Relaxed surfaces of Ga7AlO12 (P-1)

Miller indices refer to the conventional cell with roughly a = 7.6 Å, b = 7.7 Å, c = 8.5 Å, alpha = 72.7°, beta = 75.4°, gamma = 67.2°. A slab's termination, or an adsorbate's site, needn't be the most stable one. Unless it was free, the lattice is the bulk crystal's, which may come from another functional.

A (110) slab (4 Al, 28 Ga and 48 O atoms), relaxed in r2SCAN:
80
Lattice="8.3629 0 0 0.3558 8.3555 0 0 0 24.0514" pbc="T T F"
O 0.986 1.17 7.013
O 7.502 7.414 7.013
O 5.418 0.879 7.056
O 7.606 2.975 7.056
O 3.188 3.31 7.083
O 1.486 5.075 7.07
O 5.271 5.309 7.08
O 3.581 7.084 7.074
Ga 7.383 1.016 7.296
Ga 1.216 3.119 7.31
Ga 5.546 7.27 7.314
Al 3.381 5.195 7.354
Ga 4.3 2.085 7.934
Ga 6.448 4.146 7.931
Ga 0.292 6.24 7.892
Ga 2.465 8.325 7.895
O 3.189 1.025 8.966
O 5.38 3.112 9.043
O 7.552 5.211 8.966
O 1.353 7.307 8.971
O 7.41 0.984 9.185
O 1.212 3.089 9.202
O 3.382 5.195 9.163
O 5.576 7.272 9.208
Ga 0.089 2.071 10.223
Ga 2.299 4.155 10.213
Ga 4.463 6.232 10.217
Ga 6.645 8.346 10.236
Ga 3.262 0.974 10.906
Al 5.42 3.069 10.929
Ga 7.601 5.138 10.907
Ga 1.416 7.238 10.909
O 5.194 1.201 11.043
O 1.217 0.903 11.122
O 3.453 3.014 11.098
O 7.299 3.215 11.052
O 5.563 5.037 11.105
O 1.168 5.314 11.052
O 3.353 7.404 11.07
O 7.745 7.174 11.159
O 3.117 1.108 12.93
O 5.308 3.193 12.892
O 7.49 5.33 12.946
O 7.504 0.811 13.008
O 1.337 2.963 12.982
O 3.522 5.053 12.999
O 5.754 7.152 13
O 1.237 7.354 12.953
Ga 1.072 1.037 13.145
Ga 3.274 3.129 13.142
Ga 5.452 5.229 13.144
Al 7.633 7.298 13.122
Ga 6.408 2.022 13.815
Ga 0.227 4.135 13.834
Ga 2.391 6.212 13.838
Ga 4.601 8.296 13.828
O 7.477 3.095 14.843
O 3.478 7.278 14.85
O 5.287 1.027 14.866
O 1.308 5.172 14.888
O 7.673 7.255 15.008
O 1.145 0.987 15.085
O 3.337 3.061 15.08
O 5.501 5.156 15.085
Ga 6.605 6.221 16.121
Ga 0.39 8.282 16.117
Ga 2.225 2.042 16.157
Ga 4.399 4.127 16.16
Ga 7.507 3.098 16.737
Al 1.309 5.172 16.697
Ga 3.474 7.249 16.742
Ga 5.314 0.996 16.756
O 3.349 0.842 17.038
O 7.279 1.133 16.995
O 5.551 2.953 17.039
O 1.109 3.283 16.978
O 7.782 5.059 16.971
O 3.205 5.293 16.981
O 1.502 7.057 16.969
O 5.447 7.392 16.995

A (110) slab with OH added as an adsorbate (4 Al, 28 Ga, 1 H and 49 O atoms, net moment 1 μB), relaxed in r2SCAN with the first 40 atoms held:
82
Lattice="8.3629 0 0 0.3558 8.3555 0 0 0 24.0514" pbc="T T F"
O 5.418 0.879 5.806
O 0.986 1.17 5.763
O 7.606 2.975 5.806
O 3.188 3.31 5.833
O 1.486 5.075 5.82
O 5.271 5.309 5.83
O 3.581 7.084 5.824
O 7.502 7.414 5.763
Ga 7.383 1.016 6.046
Ga 1.216 3.119 6.06
Al 3.381 5.195 6.104
Ga 5.546 7.27 6.064
Ga 0.292 6.24 6.642
Ga 2.465 8.325 6.645
Ga 4.3 2.085 6.684
Ga 6.448 4.146 6.681
O 3.189 1.025 7.716
O 7.552 5.211 7.716
O 1.353 7.307 7.721
O 5.38 3.112 7.793
O 7.41 0.984 7.935
O 3.382 5.195 7.913
O 1.212 3.089 7.952
O 5.576 7.272 7.958
Ga 0.089 2.071 8.973
Ga 2.299 4.155 8.963
Ga 4.463 6.232 8.967
Ga 6.645 8.346 8.986
Ga 3.262 0.974 9.656
Al 5.42 3.069 9.679
Ga 7.601 5.138 9.657
Ga 1.416 7.238 9.659
O 5.194 1.201 9.793
O 3.453 3.014 9.848
O 7.299 3.215 9.802
O 1.168 5.314 9.802
O 3.353 7.404 9.82
O 1.217 0.903 9.872
O 5.563 5.037 9.855
O 7.745 7.174 9.909
O 5.303 3.199 11.636
O 7.501 0.81 11.746
O 3.113 1.116 11.672
O 1.333 2.98 11.749
O 7.497 5.328 11.705
O 5.754 7.149 11.741
O 1.237 7.344 11.709
O 3.509 5.06 11.765
Ga 1.068 1.045 11.88
Ga 3.268 3.139 11.892
Ga 5.447 5.229 11.885
Al 7.636 7.293 11.86
Ga 6.405 2.024 12.549
Ga 0.24 4.154 12.636
Ga 2.372 6.202 12.636
Ga 4.596 8.297 12.557
O 5.288 1.022 13.601
O 7.457 3.097 13.594
O 3.491 7.281 13.598
O 1.302 5.181 13.727
O 7.664 7.258 13.747
O 1.143 0.988 13.803
O 3.348 3.064 13.831
O 5.496 5.157 13.827
Ga 6.555 6.268 14.838
Ga 0.397 8.286 14.835
Ga 2.221 2.037 14.878
Ga 4.404 4.127 14.916
Ga 5.296 1.006 15.491
Ga 7.507 3.035 15.481
Ga 3.468 7.267 15.487
Al 1.339 5.156 15.607
O 7.266 1.1 15.736
O 1.071 3.235 15.682
O 7.706 5.049 15.686
O 3.242 5.307 15.749
O 1.526 7.115 15.705
O 3.347 0.859 15.778
O 5.555 2.943 15.788
O 5.437 7.412 15.758
O 0.751 5.192 17.416
H 0.56 6.113 17.651

A (110) slab with OH added as an adsorbate (4 Al, 28 Ga, 1 H and 49 O atoms, net moment 1 μB), relaxed in r2SCAN with the first 40 atoms held:
82
Lattice="8.3629 0 0 0.3558 8.3555 0 0 0 24.0514" pbc="T T F"
O 5.418 0.879 5.806
O 0.986 1.17 5.763
O 7.606 2.975 5.806
O 3.188 3.31 5.833
O 1.486 5.075 5.82
O 5.271 5.309 5.83
O 3.581 7.084 5.824
O 7.502 7.414 5.763
Ga 7.383 1.016 6.046
Ga 1.216 3.119 6.06
Al 3.381 5.195 6.104
Ga 5.546 7.27 6.064
Ga 0.292 6.24 6.642
Ga 2.465 8.325 6.645
Ga 4.3 2.085 6.684
Ga 6.448 4.146 6.681
O 3.189 1.025 7.716
O 7.552 5.211 7.716
O 1.353 7.307 7.721
O 5.38 3.112 7.793
O 7.41 0.984 7.935
O 3.382 5.195 7.913
O 1.212 3.089 7.952
O 5.576 7.272 7.958
Ga 0.089 2.071 8.973
Ga 2.299 4.155 8.963
Ga 4.463 6.232 8.967
Ga 6.645 8.346 8.986
Ga 3.262 0.974 9.656
Al 5.42 3.069 9.679
Ga 7.601 5.138 9.657
Ga 1.416 7.238 9.659
O 5.194 1.201 9.793
O 3.453 3.014 9.848
O 7.299 3.215 9.802
O 1.168 5.314 9.802
O 3.353 7.404 9.82
O 1.217 0.903 9.872
O 5.563 5.037 9.855
O 7.745 7.174 9.909
O 5.305 3.2 11.634
O 7.508 0.809 11.747
O 3.116 1.096 11.686
O 1.338 2.959 11.717
O 7.484 5.336 11.689
O 1.247 7.352 11.712
O 3.518 5.068 11.768
O 5.743 7.159 11.761
Ga 1.078 1.03 11.893
Ga 3.272 3.134 11.881
Ga 5.447 5.239 11.888
Al 7.63 7.301 11.865
Ga 6.409 2.023 12.539
Ga 0.228 4.133 12.559
Ga 2.401 6.229 12.638
Ga 4.58 8.282 12.619
O 5.299 1.03 13.603
O 7.473 3.099 13.573
O 1.28 5.174 13.63
O 3.478 7.28 13.689
O 1.142 0.986 13.835
O 3.344 3.051 13.803
O 5.506 5.167 13.833
O 7.672 7.262 13.751
Ga 2.232 2.047 14.888
Ga 4.384 4.136 14.884
Ga 6.649 6.187 14.853
Ga 0.38 8.291 14.869
Al 1.303 5.151 15.439
Ga 5.316 1.071 15.476
Ga 7.519 3.095 15.468
Ga 3.409 7.237 15.638
O 7.279 1.157 15.739
O 1.105 3.267 15.715
O 7.787 5.037 15.731
O 3.156 5.248 15.677
O 1.449 7.047 15.737
O 5.549 7.445 15.711
O 3.379 0.89 15.781
O 5.555 2.987 15.773
O 4.153 7.086 17.449
H 4.287 7.988 17.778

A (110) slab with OH added as an adsorbate (4 Al, 28 Ga, 1 H and 49 O atoms, net moment 1 μB), relaxed in r2SCAN with the first 40 atoms held:
82
Lattice="8.3629 0 0 0.3558 8.3555 0 0 0 24.0514" pbc="T T F"
O 5.418 0.879 5.806
O 0.986 1.17 5.763
O 7.606 2.975 5.806
O 3.188 3.31 5.833
O 1.486 5.075 5.82
O 5.271 5.309 5.83
O 3.581 7.084 5.824
O 7.502 7.414 5.763
Ga 7.383 1.016 6.046
Ga 1.216 3.119 6.06
Al 3.381 5.195 6.104
Ga 5.546 7.27 6.064
Ga 0.292 6.24 6.642
Ga 2.465 8.325 6.645
Ga 4.3 2.085 6.684
Ga 6.448 4.146 6.681
O 3.189 1.025 7.716
O 7.552 5.211 7.716
O 1.353 7.307 7.721
O 5.38 3.112 7.793
O 7.41 0.984 7.935
O 3.382 5.195 7.913
O 1.212 3.089 7.952
O 5.576 7.272 7.958
Ga 0.089 2.071 8.973
Ga 2.299 4.155 8.963
Ga 4.463 6.232 8.967
Ga 6.645 8.346 8.986
Ga 3.262 0.974 9.656
Al 5.42 3.069 9.679
Ga 7.601 5.138 9.657
Ga 1.416 7.238 9.659
O 5.194 1.201 9.793
O 3.453 3.014 9.848
O 7.299 3.215 9.802
O 1.168 5.314 9.802
O 3.353 7.404 9.82
O 1.217 0.903 9.872
O 5.563 5.037 9.855
O 7.745 7.174 9.909
O 5.307 3.191 11.639
O 3.122 1.112 11.684
O 1.353 2.962 11.735
O 3.52 5.052 11.745
O 7.483 5.328 11.687
O 5.751 7.147 11.745
O 1.238 7.353 11.7
O 7.505 0.808 11.755
Ga 1.076 1.037 11.887
Ga 3.288 3.132 11.92
Ga 5.447 5.225 11.899
Al 7.631 7.295 11.862
Ga 6.399 2.013 12.556
Ga 0.224 4.13 12.557
Ga 2.388 6.205 12.588
Ga 4.596 8.287 12.572
O 5.288 1.013 13.612
O 7.477 3.089 13.572
O 1.278 5.177 13.62
O 3.471 7.278 13.598
O 7.666 7.249 13.745
O 1.155 0.999 13.824
O 5.499 5.146 13.838
O 3.385 3.093 13.871
Ga 0.397 8.278 14.834
Ga 2.257 2.047 14.889
Ga 6.601 6.211 14.855
Ga 4.43 4.185 15.021
Ga 7.562 3.036 15.448
Al 1.29 5.179 15.427
Ga 5.317 0.939 15.498
Ga 3.442 7.246 15.491
O 7.291 1.104 15.731
O 1.113 3.268 15.711
O 7.787 5.047 15.728
O 3.121 5.318 15.683
O 1.47 7.072 15.718
O 5.448 7.382 15.742
O 3.349 0.828 15.786
O 5.595 2.883 15.76
O 5.33 4.782 16.96
H 6.295 4.898 17.05

A (110) slab with OH added as an adsorbate (4 Al, 28 Ga, 1 H and 49 O atoms, net moment 1 μB), relaxed in HSE06+D4 with the first 40 atoms held:
82
Lattice="8.3629 0 0 0.3558 8.3555 0 0 0 24.0514" pbc="T T F"
O 5.418 0.879 5.806
O 0.986 1.17 5.763
O 7.606 2.975 5.806
O 3.188 3.31 5.833
O 1.486 5.075 5.82
O 5.271 5.309 5.83
O 3.581 7.084 5.824
O 7.502 7.414 5.763
Ga 7.383 1.016 6.046
Ga 1.216 3.119 6.06
Al 3.381 5.195 6.104
Ga 5.546 7.27 6.064
Ga 0.292 6.24 6.642
Ga 2.465 8.325 6.645
Ga 4.3 2.085 6.684
Ga 6.448 4.146 6.681
O 3.189 1.025 7.716
O 7.552 5.211 7.716
O 1.353 7.307 7.721
O 5.38 3.112 7.793
O 7.41 0.984 7.935
O 3.382 5.195 7.913
O 1.212 3.089 7.952
O 5.576 7.272 7.958
Ga 0.089 2.071 8.973
Ga 2.299 4.155 8.963
Ga 4.463 6.232 8.967
Ga 6.645 8.346 8.986
Ga 3.262 0.974 9.656
Al 5.42 3.069 9.679
Ga 7.601 5.138 9.657
Ga 1.416 7.238 9.659
O 5.194 1.201 9.793
O 3.453 3.014 9.848
O 7.299 3.215 9.802
O 1.168 5.314 9.802
O 3.353 7.404 9.82
O 1.217 0.903 9.872
O 5.563 5.037 9.855
O 7.745 7.174 9.909
O 3.112 1.117 11.646
O 5.302 3.2 11.611
O 7.506 0.806 11.709
O 1.337 2.977 11.712
O 3.513 5.056 11.727
O 7.495 5.329 11.678
O 5.758 7.145 11.704
O 1.235 7.345 11.682
Ga 1.066 1.048 11.85
Al 7.637 7.294 11.83
Ga 3.267 3.141 11.859
Ga 5.446 5.231 11.855
Ga 6.408 2.02 12.491
Ga 4.6 8.294 12.502
Ga 0.241 4.151 12.581
Ga 2.375 6.2 12.579
O 5.292 1.018 13.535
O 7.463 3.09 13.527
O 3.495 7.277 13.531
O 1.308 5.176 13.658
O 7.666 7.255 13.698
O 1.147 0.985 13.756
O 3.351 3.06 13.781
O 5.499 5.153 13.778
Ga 2.226 2.034 14.817
Ga 6.562 6.26 14.778
Ga 0.4 8.282 14.772
Ga 4.408 4.123 14.854
Ga 5.302 1.001 15.414
Ga 7.511 3.033 15.405
Ga 3.472 7.263 15.411
Al 1.346 5.15 15.52
O 1.075 3.234 15.608
O 7.713 5.043 15.619
O 1.532 7.109 15.631
O 3.353 0.852 15.702
O 7.27 1.1 15.662
O 5.56 2.936 15.712
O 3.242 5.305 15.674
O 5.44 7.41 15.682
O 0.713 5.199 17.324
H 0.512 6.123 17.528

A (110) slab (4 Al, 28 Ga and 48 O atoms), relaxed in HSE06+D4 with the first 40 atoms held:
80
Lattice="8.3629 0 0 0.3558 8.3555 0 0 0 24.0514" pbc="T T F"
O 5.418 0.879 5.806
O 0.986 1.17 5.763
O 7.606 2.975 5.806
O 3.188 3.31 5.833
O 1.486 5.075 5.82
O 5.271 5.309 5.83
O 3.581 7.084 5.824
O 7.502 7.414 5.763
Ga 7.383 1.016 6.046
Ga 1.216 3.119 6.06
Al 3.381 5.195 6.104
Ga 5.546 7.27 6.064
Ga 0.292 6.24 6.642
Ga 2.465 8.325 6.645
Ga 4.3 2.085 6.684
Ga 6.448 4.146 6.681
O 3.189 1.025 7.716
O 7.552 5.211 7.716
O 1.353 7.307 7.721
O 5.38 3.112 7.793
O 7.41 0.984 7.935
O 3.382 5.195 7.913
O 1.212 3.089 7.952
O 5.576 7.272 7.958
Ga 0.089 2.071 8.973
Ga 2.299 4.155 8.963
Ga 4.463 6.232 8.967
Ga 6.645 8.346 8.986
Ga 3.262 0.974 9.656
Al 5.42 3.069 9.679
Ga 7.601 5.138 9.657
Ga 1.416 7.238 9.659
O 5.194 1.201 9.793
O 3.453 3.014 9.848
O 7.299 3.215 9.802
O 1.168 5.314 9.802
O 3.353 7.404 9.82
O 1.217 0.903 9.872
O 5.563 5.037 9.855
O 7.745 7.174 9.909
O 5.307 3.195 11.618
O 7.508 0.807 11.727
O 3.116 1.11 11.654
O 1.341 2.959 11.7
O 3.525 5.049 11.718
O 7.489 5.332 11.67
O 5.758 7.148 11.717
O 1.236 7.355 11.676
Al 7.633 7.298 11.841
Ga 1.071 1.038 11.865
Ga 3.274 3.13 11.861
Ga 5.452 5.23 11.863
Ga 6.41 2.018 12.512
Ga 0.23 4.132 12.532
Ga 2.394 6.21 12.536
Ga 4.605 8.294 12.526
O 7.479 3.092 13.529
O 3.48 7.277 13.535
O 5.289 1.026 13.553
O 1.31 5.17 13.574
O 7.672 7.256 13.71
O 1.146 0.987 13.789
O 3.338 3.059 13.783
O 5.501 5.156 13.788
Ga 2.226 2.043 14.846
Ga 4.398 4.126 14.848
Ga 6.606 6.221 14.808
Ga 0.39 8.281 14.805
Ga 5.314 0.996 15.432
Ga 7.508 3.097 15.412
Al 1.309 5.172 15.373
Ga 3.474 7.248 15.418
O 7.785 5.056 15.645
O 1.504 7.054 15.643
O 3.351 0.84 15.713
O 7.277 1.134 15.669
O 5.553 2.951 15.713
O 1.108 3.285 15.654
O 3.204 5.295 15.656
O 5.446 7.394 15.669
